Relaxed point defects in LiNiSi2O6 (P21/c)

Each is one defect in a periodic cell, named by the atoms that it adds and removes. Nearby atoms may have rearranged, and its site needn't be the most stable one. Unless it was free, the lattice is the bulk crystal's, which may come from another functional.

One O vacancy (Li12Ni12O71Si24, net moment 14 μB), relaxed in r2SCAN+U:
119
Lattice="-1.801 -8.5679 4.8832 5.8977 0 9.7308 0.4946 0 24.3804" pbc="T T T"
Ni 1.066 -1.33 3.566
O -0.157 -2.771 3.982
O -0.897 -6.569 5.234
O 1.511 -1.327 5.437
Ni 0.3 -2.878 5.96
O 0.985 -6.177 7.356
O 0.563 -3.07 7.917
O 0.495 -0.138 8.002
Si 2.097 -2.972 8.44
Li 3.879 -0.064 8.445
Si 1.055 -7.22 8.605
Li -0.689 -4.427 8.592
O 2.635 -4.369 9.044
O 2.175 -1.903 9.674
O 0.084 -6.687 9.791
O -0.433 -4.288 10.499
Si 5.195 -1.276 10.83
Si 1.192 -1.456 10.896
Si 0.103 -5.689 11.085
Li 2.967 -4.287 11.064
O 1.793 -8.546 11.423
O 1.663 -5.674 11.604
O 1.618 -0.085 11.564
O 4.127 -2.019 11.758
O 1.282 -2.603 12.063
O -0.862 -6.228 12.257
O 3.412 -7.104 12.94
O 3.621 -4.302 12.967
Si 4.171 -2.832 13.182
Si 0.333 -3.003 13.316
Ni 2.133 -5.648 13.436
Si -0.772 -7.308 13.486
Li 2.093 -0.091 13.514
O 5.451 -0.104 13.738
O 0.802 -4.418 13.928
O 0.777 -7.341 13.967
O 3.235 -1.993 14.206
O 0.454 -1.902 14.526
O 2.472 -5.753 15.309
O 3.045 -8.228 15.697
Si 3.228 -1.402 15.723
Si 3.672 -6.681 15.842
Li 5.979 -0.036 15.753
Ni 1.002 -7.205 15.939
Li 1.258 -4.32 15.954
O 4.761 -1.553 16.305
O -0.174 -5.636 16.474
O 2.305 -2.418 16.603
O 3.983 -6.356 17.39
O 1.504 -7.114 17.943
O 1.773 -4.47 18.006
Si 2.319 -2.987 18.134
Ni 5.106 -1.443 18.182
Ni 0.305 -5.675 18.384
Li 0.394 -0.032 18.397
Si 3.06 -7.206 18.484
O 3.89 -2.915 18.642
O 3.624 -0.14 18.599
O -1.018 -7.233 18.92
O 1.402 -2.03 19.067
O 3.184 -6.502 19.924
O 5.542 -1.482 20.041
O 0.635 -5.803 20.346
O 0.903 -8.484 20.479
Li 4.263 -0.037 20.546
Ni 4.205 -2.988 20.641
Si 1.474 -1.377 20.557
Ni -0.562 -7.253 20.818
Si 2.196 -5.651 20.887
O 2.693 -4.154 21.047
O 3.034 -1.53 21.106
O 0.501 -2.232 21.532
O 2.266 -6.297 22.369
O 4.671 -2.967 22.549
O 4.667 -0.122 22.579
O -0.24 -7.07 22.754
O -0.048 -4.301 22.906
Li 3.282 -4.332 23.038
Si 0.526 -2.834 23.038
Ni 3.379 -1.383 23.058
Si 1.32 -7.218 23.313
O 1.948 -0.091 23.385
O 2.101 -2.769 23.589
O 4.172 -6.784 24.438
O 1.369 -6.525 24.783
O 3.862 -1.395 24.946
O 3.657 -4.302 25.028
O -0.818 -8.447 25.279
Ni 2.468 -2.949 25.5
Si 5.404 -1.417 25.485
Si 4.188 -5.694 25.655
Si 0.41 -5.589 25.684
O 0.874 -4.08 25.795
O 1.328 -1.447 26.004
O 5.91 -0.023 26.125
O 5.429 -2.508 26.704
O 3.247 -6.186 26.889
O 0.496 -6.181 27.204
O 2.914 -2.984 27.355
O 2.849 -0.063 27.506
Li 1.509 -4.319 27.901
Si 4.459 -2.991 27.913
Si 3.338 -7.28 28.1
Si -0.399 -7.189 28.077
O 4.959 -4.381 28.56
O 4.492 -1.925 29.148
O 2.373 -6.889 29.354
O 1.944 -4.361 29.833
Li 0.901 -8.504 30.287
Si 3.554 -1.386 30.353
Si 2.444 -5.708 30.502
Li 5.324 -4.28 30.604
O 3.984 -5.687 31.08
O 3.556 -2.423 31.617
Ni 4.425 -5.633 32.962
O 3.098 -7.238 33.519
O 5.537 -1.78 33.683
O 4.738 -5.773 34.894
Ni 3.561 -7.245 35.379
